Crystal record: Y4P2S3 (P-43m)

This crystal was derived from Y4P2Se3 (P-43m; itself a randomly generated crystal) by replacing Se by S.

GPAW relaxed the cell in PBE, with GPAW's PBE PAW data sets, plane waves to 500 eV, Gaussian smearing of 0.02 eV. That geometry also served for G0W0@PBE (VASP) and r2SCAN (VASP). A copy was also relaxed with the machine-learned potential PET-MAD-S 1.6.

Computing times, on virtual CPUs of a shared server
Method | k-points | One run
PBE (GPAW) | 4×4×4 | 2.8 min on 2 CPUs
r2SCAN (VASP) | 4×4×4 | not given
HSE06 (VASP) | 2×2×2 | not given
G0W0@PBE (VASP) | 2×2×2 | not given
PET-MAD-S 1.6 | n/a | under 1 s on 1 CPU
One run is the wall time to compute the 9-atom cell from scratch, at fixed geometry with those k-points, plus any analysis of its bands, orbitals and charges, which differs between methods.

The G0W0@PBE gap is rough, as its k-mesh is coarse. The formation energy's elemental references include orthorhombic P and the S8 molecule.

Band gap (eV): PBE gives 0.35, G0W0@PBE gives 0.65, r2SCAN gives 0.51
Formation energy (eV/atom): PBE gives −1.383, PET-MAD-S 1.6 gives −1.619
Volume per atom (Å³): PBE gives 29.51, PET-MAD-S 1.6 gives 29.58
Bulk modulus (GPa): PBE gives 48, PET-MAD-S 1.6 gives 54
Harmonic-mean electron mass (m_e): PBE gives 0.191
Harmonic-mean hole mass (m_e): PBE gives 0.21

In PBE the gap is direct; the conduction edge is mainly Y d. The hybrid HSE06 in the program VASP disagrees on the band gap, giving 0.90 eV.

At 0 K, PBE finds no imaginary vibration at the zone centre.

The crystal is cubic (P-43m). Its primitive cell in extended XYZ format, in Å:
9
Lattice="6.4281 0 0 0 6.4281 0 0 0 6.4281" pbc="T T T"
P 0 0 0
P 3.214 3.214 3.214
S 3.214 0 0
S 0 3.214 0
S 0 0 3.214
Y 4.936 4.936 1.492
Y 1.492 1.492 1.492
Y 4.936 1.492 4.936
Y 1.492 4.936 4.936

Y has 2 P at 2.58 to 2.98 and 3 S at 2.72 Å.